Relaxed structures from a DFT study of the reaction O-H* + Al(OiPr)3 → O-Al(OiPr)2* + iPrOH (first ligand exchange) on hydroxylated α-Al2O3(0001), with 15.3 bridging OH per nm²

They can include metastable forms and reference structures, such as a clean host or a free molecule. Learned potentials proposed many of the starting structures, and made any amorphous part.

A slab (Al50C9H42O87), relaxed in r2SCAN+rVV10 with the first 35 atoms held:
188
Lattice="12.5758 0 0 -6.2879 10.891 0 0 0 25" pbc="T T F"
Al 0.001 0 6
Al 8.085 1.556 6
Al 3.594 3.112 6
Al -0.897 4.668 6
Al 7.187 6.224 6
Al 2.696 7.78 6
Al -1.796 9.335 6
O 11.002 0.59 6.137
O 1.299 1.069 6.137
O 3.871 1.453 6.137
O 6.511 2.146 6.137
O 9.383 2.625 6.137
O -0.621 3.009 6.137
O 2.019 3.702 6.137
O 4.892 4.181 6.137
O 7.464 4.565 6.137
O -2.472 5.258 6.137
O 0.401 5.737 6.137
O 2.972 6.121 6.137
O 5.612 6.814 6.137
O -4.091 7.293 6.137
O -1.519 7.677 6.137
O 1.121 8.369 6.137
O 3.994 8.848 6.137
O 6.565 9.233 6.137
O -3.37 9.925 6.137
O -0.498 10.404 6.137
O 2.074 10.789 6.137
Al 5.391 1.038 7.002
Al 0.899 2.594 7.002
Al 8.984 4.149 7.002
Al 4.492 5.705 7.002
Al 0.001 7.261 7.002
Al -4.491 8.817 7.002
Al 3.594 10.373 7.002
Al 2.695 0.517 7.281
Al 10.78 2.074 7.282
Al 6.291 3.631 7.28
Al 1.796 5.187 7.278
Al -2.695 6.743 7.28
Al 5.391 8.299 7.282
Al 0.9 9.855 7.281
O 4.277 0.067 8.279
O 6.791 0.559 8.278
O 9.599 0.931 8.279
O -0.215 1.621 8.283
O 2.296 2.12 8.281
O 5.11 2.49 8.277
O 7.869 3.176 8.281
O 10.381 3.669 8.276
O 0.616 4.044 8.281
O 3.378 4.731 8.277
O 5.889 5.223 8.278
O 8.697 5.599 8.279
O -1.119 6.291 8.274
O 1.4 6.782 8.278
O 4.204 7.153 8.279
O 6.974 7.846 8.276
O -3.091 8.34 8.278
O -0.284 8.713 8.278
O 2.481 9.399 8.28
O 4.993 9.892 8.282
O -4.774 10.27 8.279
Al 3.601 3.112 9.132
Al -0.905 4.667 9.145
Al 8.089 1.554 9.154
Al 7.187 6.225 9.153
Al 2.695 7.778 9.154
Al -1.798 9.338 9.152
Al -6.284 10.89 9.157
Al 5.396 1.037 9.613
Al 0.897 2.593 9.616
Al 8.973 4.147 9.617
Al 4.5 5.704 9.607
Al -0.008 7.273 9.601
Al -4.491 8.817 9.613
Al 3.594 10.367 9.615
O 3.86 1.668 10.445
O 0.19 5.633 10.436
O 5.807 6.716 10.439
O 8.365 0.115 10.466
O 11.188 0.474 10.472
O 1.114 0.965 10.47
O 6.699 2.033 10.471
O 9.203 2.516 10.466
O -0.618 3.231 10.469
O 2.208 3.614 10.484
O 4.696 4.069 10.475
O 7.458 4.785 10.471
O -2.292 5.139 10.467
O 2.971 6.317 10.47
O 8.305 7.186 10.464
O -1.52 7.902 10.462
O 1.31 8.255 10.461
O 3.807 8.73 10.471
O 6.569 9.456 10.468
O -3.187 9.813 10.47
O -0.68 10.298 10.466
Al 1.734 5.207 11.335
Al 2.692 0.512 11.407
Al 10.784 2.068 11.393
Al 6.305 3.627 11.434
Al -2.691 6.74 11.387
Al 5.399 8.289 11.389
Al 0.905 9.847 11.39
Al 12.553 0.012 11.732
Al 8.071 1.571 11.724
Al 3.592 3.084 11.673
Al -0.927 4.678 11.722
Al 7.178 6.239 11.722
Al 2.683 7.792 11.737
Al -1.817 9.354 11.721
O 6.033 5.126 12.538
H 4.002 5.317 12.491
O 1.546 6.65 12.541
O 4.23 7.293 12.545
O 6.944 0.436 12.613
O 9.612 1.093 12.572
O -0.415 1.539 12.633
O 2.444 2.022 12.577
O 5.116 2.649 12.551
O 7.668 3.078 12.636
O -2.031 3.548 12.626
O 0.635 4.249 12.579
O 8.721 5.763 12.559
O -1.311 6.214 12.612
H -0.562 6.835 12.609
O 6.769 7.757 12.627
O -2.943 8.223 12.607
O -0.278 8.877 12.578
O 2.273 9.309 12.636
O 5.135 9.767 12.602
O -4.769 10.439 12.583
O -2.22 10.871 12.625
H 4.812 0.603 12.658
H 0.345 2.147 12.651
H 8.395 3.719 12.688
O 3.296 4.66 12.718
H 7.52 8.374 12.662
H 3.032 9.917 12.667
H 7.344 0.16 13.441
H -1.612 3.257 13.44
H -2.561 7.938 13.441
H 5.48 9.467 13.446
H 9.766 1.37 13.475
H 2.768 1.927 13.486
H 5.264 2.716 13.496
H 0.724 4.597 13.478
H 5.827 5.161 13.483
H 8.875 5.979 13.478
H 1.634 6.405 13.477
H 4.446 7.301 13.481
H -0.138 9.186 13.473
H -4.595 10.72 13.482
Al 3.273 4.588 14.544
O 1.762 5.359 14.94
O 4.692 5.519 14.927
O 3.404 2.927 15.013
H -0.514 6.666 15.132
H 1.138 1.5 15.215
H 6.86 6.95 15.245
H 1.695 8.009 15.228
H 3.455 0.315 15.31
H 7.081 4.363 15.271
H -0.636 5.144 16.015
C -0.2 6.145 16.04
C 1.431 2.063 16.107
H 0.938 3.036 16.056
H 5.844 3.416 16.105
C 6.415 4.346 16.139
C 5.479 5.545 16.109
C 1.316 6.066 16.09
C 6.241 6.86 16.143
C 1.956 7.446 16.13
C 3.66 0.891 16.218
C 2.944 2.231 16.158
H 3.044 7.364 16.169
H 5.548 7.704 16.155
H 4.74 1.041 16.276
H -0.594 6.674 16.91
H 1.065 1.531 16.988
H 7.026 4.346 17.045
H 1.613 5.508 16.992
H 4.818 5.498 16.991
H 6.879 6.925 17.027
H 1.617 8.01 17.003
H 3.341 0.312 17.087
H 3.201 2.805 17.064

A slab (Al50C9H42O87), relaxed in r2SCAN+rVV10 with the first 35 atoms held:
188
Lattice="12.5758 0 0 -6.2879 10.891 0 0 0 25" pbc="T T F"
Al 0.001 0 6
Al 8.085 1.556 6
Al 3.594 3.112 6
Al -0.897 4.668 6
Al 7.187 6.224 6
Al 2.696 7.78 6
Al -1.796 9.335 6
O 11.002 0.59 6.137
O 1.299 1.069 6.137
O 3.871 1.453 6.137
O 6.511 2.146 6.137
O 9.383 2.625 6.137
O -0.621 3.009 6.137
O 2.019 3.702 6.137
O 4.892 4.181 6.137
O 7.464 4.565 6.137
O -2.472 5.258 6.137
O 0.401 5.737 6.137
O 2.972 6.121 6.137
O 5.612 6.814 6.137
O -4.091 7.293 6.137
O -1.519 7.677 6.137
O 1.121 8.369 6.137
O 3.994 8.848 6.137
O 6.565 9.233 6.137
O -3.37 9.925 6.137
O -0.498 10.404 6.137
O 2.074 10.789 6.137
Al 5.391 1.038 7.002
Al 0.899 2.594 7.002
Al 8.984 4.149 7.002
Al 4.492 5.705 7.002
Al 0.001 7.261 7.002
Al -4.491 8.817 7.002
Al 3.594 10.373 7.002
Al 2.695 0.518 7.281
Al 10.78 2.073 7.282
Al 6.291 3.631 7.279
Al 1.797 5.188 7.278
Al -2.695 6.743 7.28
Al 5.39 8.299 7.283
Al 0.9 9.854 7.28
O 4.277 0.066 8.279
O 6.79 0.558 8.278
O 9.6 0.931 8.278
O -0.213 1.62 8.281
O 2.297 2.12 8.28
O 5.11 2.49 8.278
O 7.87 3.175 8.28
O 10.381 3.67 8.275
O 0.618 4.044 8.282
O 3.378 4.731 8.277
O 5.889 5.225 8.278
O 8.698 5.6 8.277
O -1.119 6.291 8.274
O 1.399 6.783 8.277
O 4.205 7.153 8.283
O 6.971 7.846 8.28
O -3.093 8.34 8.279
O -0.285 8.713 8.279
O 2.48 9.399 8.28
O 4.993 9.892 8.281
O -4.775 10.27 8.281
Al 3.6 3.112 9.133
Al -0.905 4.667 9.145
Al 8.091 1.552 9.153
Al 7.189 6.223 9.151
Al 2.693 7.78 9.159
Al -1.799 9.336 9.153
Al -6.286 10.89 9.158
Al 5.396 1.033 9.61
Al 0.897 2.594 9.615
Al 8.978 4.147 9.613
Al 4.494 5.711 9.607
Al -0.008 7.273 9.602
Al -4.495 8.818 9.615
Al 3.595 10.365 9.617
O 3.862 1.669 10.444
O 0.191 5.635 10.436
O 8.365 0.117 10.465
O 11.19 0.477 10.469
O 1.118 0.971 10.474
O 6.701 2.03 10.464
O 9.201 2.518 10.465
O -0.625 3.231 10.456
O 2.221 3.606 10.485
O 4.703 4.08 10.475
O 7.463 4.785 10.463
O -2.292 5.141 10.468
O 2.961 6.315 10.468
O 5.804 6.703 10.46
O 8.303 7.186 10.465
O -1.522 7.902 10.464
O 1.308 8.252 10.464
O 3.806 8.73 10.469
O 6.568 9.458 10.473
O -3.188 9.814 10.473
O -0.681 10.297 10.468
Al 1.738 5.2 11.333
Al 2.695 0.514 11.4
Al 10.783 2.071 11.389
Al 6.307 3.62 11.403
Al -2.693 6.738 11.387
Al 5.393 8.294 11.413
Al 0.908 9.846 11.388
Al 12.556 0.019 11.735
Al 8.068 1.572 11.726
Al 3.606 3.088 11.679
Al -0.919 4.679 11.722
Al 7.171 6.244 11.717
Al 2.687 7.79 11.745
Al -1.815 9.356 11.724
O 5.134 2.639 12.53
O 0.646 4.225 12.527
H 4.079 5.275 12.501
O 4.23 7.333 12.539
O 6.946 0.437 12.614
H 4.827 0.608 12.642
O 9.609 1.102 12.571
O -0.416 1.549 12.63
O 2.469 2.032 12.615
H 0.332 2.17 12.646
O 7.674 3.097 12.627
O -2.033 3.554 12.62
O 6.024 5.115 12.581
O 8.708 5.763 12.566
O -1.315 6.21 12.621
O 1.55 6.64 12.555
H -0.573 6.839 12.619
O 6.775 7.76 12.633
O -2.943 8.223 12.608
O -0.277 8.874 12.577
O 2.266 9.311 12.632
O 5.131 9.787 12.598
O -4.763 10.455 12.586
O -2.212 10.881 12.626
H 8.425 3.713 12.657
O 3.327 4.671 12.727
H 7.528 8.374 12.662
H 3.034 9.908 12.668
H 7.354 0.153 13.436
H -1.63 3.267 13.443
H -2.561 7.943 13.443
H 9.77 1.369 13.476
H 2.861 1.798 13.463
H 5.167 2.778 13.486
H 0.816 4.434 13.465
H 6.318 4.858 13.458
H 8.867 6.003 13.479
H 1.583 6.422 13.491
H 4.386 7.155 13.481
H -0.118 9.171 13.473
H 5.42 9.479 13.459
H -4.62 10.743 13.488
Al 3.312 4.685 14.555
O 1.619 4.855 14.913
O 4.075 3.204 15.025
O 4.205 6.107 14.994
H 6.878 6.328 14.999
H -1.026 5.051 15.101
H 3.074 0.68 15.23
H 5.518 1.053 15.428
H 0.302 7.148 15.365
H 5.539 8.347 15.48
H 6.4 4.734 15.648
H 1.921 1.913 15.806
H -0.447 3.527 15.813
C 6.441 5.807 15.856
C 2.852 1.39 16.036
C -0.508 4.608 15.958
C 0.885 5.204 16.074
C 5.042 6.358 16.104
C 4.005 2.378 16.17
C 0.838 6.719 16.217
H 1.848 7.133 16.232
C 5.332 1.654 16.324
C 5.085 7.858 16.348
H 6.151 2.367 16.433
H 4.078 8.257 16.481
H 7.088 5.96 16.724
H -1.096 4.803 16.858
H 2.714 0.817 16.955
H 1.383 4.778 16.96
H 4.626 5.868 17.002
H 3.833 2.998 17.065
H 0.321 7.015 17.133
H 5.325 0.992 17.192
H 5.681 8.102 17.23

A slab (Al50C9H42O87), relaxed in r2SCAN+rVV10 with the first 35 atoms held:
188
Lattice="12.5758 0 0 -6.2879 10.891 0 0 0 25" pbc="T T F"
Al 0.001 0 6
Al 8.085 1.556 6
Al 3.594 3.112 6
Al -0.897 4.668 6
Al 7.187 6.224 6
Al 2.696 7.78 6
Al -1.796 9.335 6
O 11.002 0.59 6.137
O 1.299 1.069 6.137
O 3.871 1.453 6.137
O 6.511 2.146 6.137
O 9.383 2.625 6.137
O -0.621 3.009 6.137
O 2.019 3.702 6.137
O 4.892 4.181 6.137
O 7.464 4.565 6.137
O -2.472 5.258 6.137
O 0.401 5.737 6.137
O 2.972 6.121 6.137
O 5.612 6.814 6.137
O -4.091 7.293 6.137
O -1.519 7.677 6.137
O 1.121 8.369 6.137
O 3.994 8.848 6.137
O 6.565 9.233 6.137
O -3.37 9.925 6.137
O -0.498 10.404 6.137
O 2.074 10.789 6.137
Al 5.391 1.038 7.002
Al 0.899 2.594 7.002
Al 8.984 4.149 7.002
Al 4.492 5.705 7.002
Al 0.001 7.261 7.002
Al -4.491 8.817 7.002
Al 3.594 10.373 7.002
Al 2.695 0.518 7.281
Al 10.78 2.074 7.282
Al 6.291 3.631 7.28
Al 1.797 5.188 7.279
Al -2.695 6.743 7.279
Al 5.39 8.299 7.283
Al 0.901 9.854 7.281
O 4.276 0.067 8.28
O 6.79 0.559 8.278
O 9.6 0.931 8.279
O -0.213 1.62 8.281
O 2.298 2.119 8.283
O 5.11 2.49 8.279
O 7.869 3.175 8.28
O 10.381 3.67 8.275
O 0.619 4.044 8.283
O 3.378 4.731 8.278
O 5.889 5.224 8.278
O 8.698 5.6 8.277
O -1.119 6.291 8.273
O 1.399 6.783 8.276
O 4.205 7.153 8.281
O 6.971 7.846 8.279
O -3.093 8.34 8.277
O -0.285 8.713 8.278
O 2.479 9.4 8.28
O 4.993 9.892 8.281
O -4.775 10.27 8.281
Al 3.601 3.113 9.136
Al -0.905 4.667 9.145
Al 8.091 1.552 9.153
Al 7.188 6.222 9.15
Al 2.693 7.78 9.159
Al -1.799 9.335 9.151
Al -6.287 10.889 9.158
Al 5.397 1.033 9.609
Al 0.896 2.595 9.614
Al 8.978 4.147 9.613
Al 4.495 5.711 9.607
Al -0.007 7.273 9.602
Al -4.497 8.817 9.614
Al 3.595 10.366 9.618
O 3.866 1.671 10.45
O 0.19 5.634 10.435
O 8.364 0.118 10.465
O 11.19 0.478 10.469
O 1.118 0.971 10.473
O 6.698 2.031 10.467
O 9.2 2.518 10.466
O -0.625 3.23 10.457
O 2.22 3.603 10.491
O 4.702 4.079 10.478
O 7.462 4.785 10.463
O -2.292 5.14 10.468
O 2.961 6.315 10.465
O 5.805 6.704 10.457
O 8.303 7.186 10.463
O -1.522 7.901 10.463
O 1.308 8.253 10.463
O 3.805 8.731 10.468
O 6.568 9.458 10.472
O -3.187 9.814 10.469
O -0.682 10.297 10.466
Al 1.738 5.202 11.334
Al 2.694 0.513 11.389
Al 10.782 2.071 11.39
Al 6.307 3.621 11.405
Al -2.693 6.737 11.386
Al 5.391 8.295 11.412
Al 0.907 9.846 11.389
Al 12.556 0.019 11.736
Al 8.068 1.572 11.727
Al 3.604 3.092 11.689
Al -0.919 4.678 11.722
Al 7.171 6.245 11.716
Al 2.686 7.79 11.746
Al -1.817 9.353 11.721
O 0.646 4.223 12.531
H 4.073 5.279 12.497
O 1.546 6.642 12.55
O 4.23 7.337 12.537
O 6.939 0.439 12.609
H 4.836 0.6 12.634
O 9.608 1.103 12.573
O -0.416 1.549 12.63
O 2.474 2.025 12.625
H 0.328 2.174 12.647
O 5.129 2.646 12.553
O 7.671 3.096 12.627
O -2.033 3.554 12.62
O 6.023 5.118 12.576
O 8.708 5.762 12.564
O -1.315 6.209 12.62
H -0.57 6.835 12.617
O 6.775 7.76 12.63
O -2.944 8.222 12.606
O -0.28 8.875 12.576
O 2.262 9.312 12.632
O 5.131 9.789 12.597
O -4.76 10.453 12.58
O -2.212 10.882 12.62
H 8.42 3.714 12.66
O 3.321 4.676 12.726
H 7.528 8.374 12.659
H 3.03 9.909 12.671
H 7.331 0.163 13.442
H 2.898 1.711 13.429
H -1.631 3.268 13.444
H -2.562 7.939 13.44
H 9.77 1.371 13.477
H 5.188 2.85 13.495
H 0.809 4.461 13.464
H 6.3 4.887 13.467
H 8.868 5.996 13.478
H 1.588 6.407 13.483
H 4.395 7.142 13.475
H -0.119 9.168 13.473
H 5.407 9.48 13.462
H -4.609 10.716 13.488
Al 3.315 4.713 14.566
O 1.621 4.955 14.889
H 4.046 1.257 14.994
O 4.257 6.118 14.955
H 6.936 6.275 15.004
O 4.098 3.295 15.143
H -1.017 5.046 15.145
H 0.207 7.212 15.168
H 1.698 2.089 15.319
H 5.656 8.332 15.423
C 3.83 2.046 15.737
H 6.405 4.706 15.683
C 6.47 5.782 15.863
H -0.357 3.626 15.99
C -0.461 4.712 16.027
C 0.907 5.378 16.039
C 0.792 6.895 16.038
H 1.78 7.354 15.976
C 5.082 6.373 16.075
C 2.373 1.918 16.162
C 5.16 7.877 16.285
H 4.162 8.308 16.379
H 2.177 0.924 16.572
H 5.813 1.944 16.573
H 7.105 5.942 16.738
C 4.779 1.844 16.907
H 2.14 2.658 16.933
H -1.035 4.976 16.918
H 1.452 5.062 16.942
H 0.29 7.254 16.939
H 4.639 5.91 16.972
H 5.735 8.123 17.18
H 4.65 0.857 17.355
H 4.592 2.603 17.672

A slab (Al50C9H42O87), relaxed in r2SCAN+rVV10 with the first 35 atoms held:
188
Lattice="12.5758 0 0 -6.2879 10.891 0 0 0 25" pbc="T T F"
Al 0.001 0 6
Al 8.085 1.556 6
Al 3.594 3.112 6
Al -0.897 4.668 6
Al 7.187 6.224 6
Al 2.696 7.78 6
Al -1.796 9.335 6
O 11.002 0.59 6.137
O 1.299 1.069 6.137
O 3.871 1.453 6.137
O 6.511 2.146 6.137
O 9.383 2.625 6.137
O -0.621 3.009 6.137
O 2.019 3.702 6.137
O 4.892 4.181 6.137
O 7.464 4.565 6.137
O -2.472 5.258 6.137
O 0.401 5.737 6.137
O 2.972 6.121 6.137
O 5.612 6.814 6.137
O -4.091 7.293 6.137
O -1.519 7.677 6.137
O 1.121 8.369 6.137
O 3.994 8.848 6.137
O 6.565 9.233 6.137
O -3.37 9.925 6.137
O -0.498 10.404 6.137
O 2.074 10.788 6.137
Al 5.39 1.038 7.002
Al 0.899 2.594 7.002
Al 8.984 4.149 7.002
Al 4.492 5.705 7.002
Al 0.001 7.261 7.002
Al -4.49 8.817 7.002
Al 3.594 10.373 7.002
Al 2.695 0.518 7.282
Al 10.78 2.073 7.282
Al 6.292 3.631 7.279
Al 1.797 5.188 7.279
Al -2.695 6.743 7.28
Al 5.39 8.299 7.284
Al 0.9 9.854 7.281
O 4.276 0.066 8.279
O 6.79 0.558 8.278
O 9.6 0.931 8.278
O -0.213 1.621 8.282
O 2.297 2.12 8.281
O 5.11 2.49 8.278
O 7.87 3.175 8.28
O 10.381 3.67 8.275
O 0.618 4.045 8.282
O 3.377 4.732 8.277
O 5.889 5.225 8.278
O 8.698 5.6 8.277
O -1.118 6.291 8.274
O 1.4 6.783 8.278
O 4.205 7.153 8.283
O 6.971 7.846 8.279
O -3.093 8.34 8.278
O -0.285 8.713 8.279
O 2.48 9.399 8.281
O 4.993 9.892 8.282
O -4.775 10.27 8.281
Al 3.6 3.112 9.133
Al -0.904 4.667 9.145
Al 0.002 -0.001 9.159
Al 8.091 1.552 9.153
Al 7.188 6.223 9.15
Al 2.693 7.779 9.16
Al -1.798 9.336 9.152
Al 5.395 1.034 9.61
Al 0.897 2.595 9.616
Al 8.978 4.147 9.613
Al 4.494 5.711 9.607
Al -0.007 7.273 9.602
Al -4.495 8.819 9.615
Al 3.595 10.365 9.618
O 3.861 1.669 10.443
O 0.192 5.634 10.437
O 8.365 0.117 10.465
O 11.19 0.477 10.47
O 1.117 0.971 10.474
O 6.702 2.03 10.463
O 9.201 2.518 10.466
O -0.624 3.231 10.458
O 2.219 3.607 10.488
O 4.702 4.079 10.474
O 7.462 4.785 10.462
O -2.292 5.141 10.467
O 2.963 6.315 10.47
O 5.804 6.704 10.459
O 8.303 7.186 10.463
O -1.522 7.902 10.462
O 1.309 8.251 10.466
O 3.806 8.729 10.472
O 6.568 9.458 10.473
O -3.188 9.815 10.473
O -0.681 10.297 10.467
Al 1.738 5.201 11.337
Al 2.694 0.515 11.401
Al 10.783 2.071 11.391
Al 6.306 3.62 11.403
Al -2.694 6.739 11.385
Al 5.394 8.295 11.412
Al 0.908 9.845 11.389
Al 12.556 0.02 11.736
Al 8.068 1.573 11.726
Al 3.604 3.088 11.68
Al -0.919 4.68 11.721
Al 7.171 6.243 11.715
Al 2.688 7.789 11.748
Al -1.816 9.356 11.723
O 5.135 2.638 12.528
O 0.644 4.229 12.537
H 4.082 5.266 12.514
O 4.231 7.332 12.545
O 6.946 0.437 12.615
H 4.827 0.608 12.641
O 9.609 1.103 12.572
O -0.417 1.549 12.63
O 2.467 2.03 12.613
H 0.332 2.17 12.649
O 7.673 3.098 12.627
O -2.033 3.557 12.621
O 6.02 5.118 12.575
O 8.707 5.763 12.565
O -1.315 6.215 12.612
O 1.55 6.64 12.56
H -0.575 6.845 12.612
O 6.777 7.761 12.629
O -2.945 8.224 12.607
O -0.278 8.873 12.574
O 2.266 9.311 12.633
O 5.134 9.786 12.602
O -4.764 10.455 12.587
O -2.211 10.88 12.625
H 8.423 3.714 12.657
O 3.326 4.664 12.734
H 7.531 8.374 12.66
H 3.032 9.91 12.669
H 7.354 0.153 13.436
H -1.628 3.273 13.444
H -2.565 7.942 13.442
H 9.77 1.368 13.477
H 2.855 1.809 13.467
H 5.163 2.777 13.484
H 0.798 4.452 13.475
H 6.303 4.872 13.459
H 8.864 5.996 13.479
H 1.6 6.404 13.491
H 4.396 7.16 13.484
H -0.121 9.165 13.472
H 5.434 9.475 13.458
H -4.619 10.745 13.488
Al 3.308 4.665 14.567
O 1.619 4.894 14.935
H 6.836 6.582 14.92
O 4.036 3.16 15.007
H -0.881 5.658 14.989
O 4.236 6.06 15.015
H 3.223 0.58 15.173
H 5.646 1.115 15.369
H 6.632 4.898 15.483
H 1.995 1.709 15.808
C 6.53 5.952 15.761
H 5.248 8.384 15.781
C -0.51 5.271 15.941
C 2.968 1.249 16.003
H -0.731 4.2 15.988
H 1.196 6.57 16.046
C 4.045 2.318 16.142
C 0.989 5.487 16.059
C 5.085 6.27 16.125
C 5.427 1.696 16.27
H 6.189 2.47 16.373
H 7.198 6.139 16.606
C 4.934 7.711 16.584
H -1.042 5.767 16.756
H 3.891 7.928 16.821
H 2.89 0.645 16.91
H 3.837 2.91 17.047
H 4.787 5.607 16.955
H 5.484 1.033 17.137
H 1.371 3.83 17.381
C 1.545 4.909 17.35
H 2.621 5.09 17.427
H 5.547 7.916 17.465
H 1.068 5.362 18.222

A slab (Al50C6H34O86), relaxed in r2SCAN+rVV10 with the first 35 atoms held:
176
Lattice="12.5758 0 0 -6.2879 10.891 0 0 0 25" pbc="T T F"
Al 0.001 0 6
Al 8.085 1.556 6
Al 3.594 3.112 6
Al -0.897 4.668 6
Al 7.187 6.224 6
Al 2.696 7.78 6
Al -1.796 9.335 6
O 11.002 0.59 6.137
O 1.299 1.069 6.137
O 3.871 1.453 6.137
O 6.511 2.146 6.137
O 9.383 2.625 6.137
O -0.621 3.009 6.137
O 2.019 3.702 6.137
O 4.892 4.181 6.137
O 7.464 4.565 6.137
O -2.472 5.258 6.137
O 0.401 5.737 6.137
O 2.972 6.121 6.137
O 5.612 6.814 6.137
O -4.091 7.293 6.137
O -1.519 7.677 6.137
O 1.121 8.369 6.137
O 3.994 8.848 6.137
O 6.565 9.233 6.137
O -3.37 9.925 6.137
O -0.498 10.404 6.137
O 2.074 10.789 6.137
Al 5.391 1.038 7.002
Al 0.899 2.594 7.002
Al 8.984 4.149 7.002
Al 4.492 5.705 7.002
Al 0.001 7.261 7.002
Al -4.491 8.817 7.002
Al 3.594 10.373 7.002
Al 2.696 0.52 7.28
Al 10.78 2.077 7.283
Al 6.287 3.63 7.281
Al 1.795 5.185 7.281
Al -2.692 6.742 7.281
Al 5.39 8.3 7.279
Al 0.897 9.854 7.281
O 4.276 0.062 8.279
O 6.79 0.557 8.276
O 9.598 0.933 8.281
O -0.218 1.622 8.28
O 2.296 2.114 8.274
O 5.105 2.487 8.274
O 7.866 3.18 8.286
O 10.38 3.672 8.28
O 0.612 4.044 8.277
O 3.376 4.736 8.277
O 5.891 5.232 8.277
O 8.696 5.6 8.282
O -1.115 6.288 8.281
O 1.398 6.78 8.276
O 4.209 7.159 8.279
O 6.968 7.846 8.282
O -3.092 8.338 8.278
O -0.283 8.711 8.276
O 2.484 9.401 8.283
O 4.993 9.894 8.283
O -4.774 10.268 8.277
Al 0.005 0.005 9.149
Al 7.186 6.224 9.143
Al 2.692 7.775 9.141
Al 8.085 1.551 9.153
Al 3.591 3.109 9.152
Al -0.896 4.666 9.157
Al -1.79 9.331 9.152
Al 5.38 1.033 9.608
Al 0.896 2.6 9.616
Al 8.977 4.151 9.616
Al 4.479 5.704 9.608
Al -0.001 7.254 9.616
Al -4.483 8.823 9.606
Al 3.592 10.374 9.615
O 4.712 4.077 10.439
O 8.363 0.12 10.469
O 11.183 0.476 10.475
O 1.109 0.964 10.464
O 3.868 1.677 10.459
O 6.692 2.025 10.459
O 9.191 2.522 10.469
O -0.626 3.232 10.468
O 2.201 3.592 10.459
O 7.442 4.796 10.479
O -2.294 5.147 10.47
O 0.215 5.627 10.47
O 2.972 6.353 10.463
O 5.783 6.705 10.482
O 8.298 7.188 10.46
O -1.519 7.901 10.462
O 1.307 8.268 10.45
O 3.818 8.738 10.487
O 6.571 9.462 10.455
O -3.184 9.815 10.467
O -0.682 10.298 10.464
Al 2.699 0.521 11.394
Al 10.777 2.079 11.395
Al 6.264 3.604 11.351
Al 1.809 5.174 11.435
Al -2.686 6.743 11.391
Al 5.419 8.314 11.353
Al 0.902 9.855 11.391
Al 12.554 0.031 11.723
Al 8.056 1.59 11.73
Al 3.561 3.14 11.725
Al -0.917 4.69 11.73
Al 7.178 6.262 11.709
Al 2.649 7.776 11.693
Al -1.814 9.36 11.725
O 6.941 0.447 12.604
O 9.594 1.106 12.576
O -0.432 1.54 12.633
O 2.435 1.989 12.593
O 5.115 2.701 12.566
O 7.637 3.14 12.599
O 10.518 3.56 12.605
H 8.399 3.743 12.621
O 0.604 4.212 12.597
O 3.185 4.654 12.577
O 8.693 5.769 12.57
O -1.326 6.212 12.629
O 1.538 6.674 12.592
O 6.773 7.782 12.608
O -2.946 8.226 12.602
H 7.525 8.4 12.638
O -0.271 8.885 12.564
O 2.296 9.301 12.624
O 5.148 9.756 12.613
H 3.024 9.945 12.63
O -4.775 10.43 12.57
O -2.22 10.878 12.627
H 4.809 0.616 12.667
H 0.316 2.161 12.67
O 5.986 5.209 12.674
H -0.56 6.812 12.654
O 4.233 7.29 12.667
H -1.683 3.297 13.448
H 6.424 4.787 13.437
H -2.572 7.949 13.442
H 4.195 7.899 13.417
H 5.595 9.483 13.42
H 7.286 0.194 13.463
H 9.774 1.351 13.483
H 2.792 1.763 13.455
H 5.231 3.055 13.467
H 0.79 4.514 13.488
H 8.857 6.005 13.483
H 1.889 6.526 13.498
H -0.103 9.105 13.48
H -4.597 10.697 13.471
Al 4.251 5.53 13.621
O 5.109 4.436 14.767
O 3.095 6.295 14.768
H 3.911 8.951 15.002
H 3.99 2.018 15.242
H 2.752 3.302 15.202
H 1.511 8.375 15.181
H 5.161 7.79 15.552
C 3.573 2.876 15.783
C 4.182 8.225 15.779
C 3.113 7.136 15.887
C 4.66 3.925 16
H 0.976 6.979 16.137
C 1.734 7.761 16.058
H 6.298 2.541 16.152
H 4.228 4.735 16.603
H 3.177 2.512 16.734
C 5.85 3.342 16.746
H 4.275 8.78 16.715
H 3.337 6.545 16.79
H 6.609 4.109 16.908
H 1.684 8.387 16.951
H 5.553 2.934 17.715
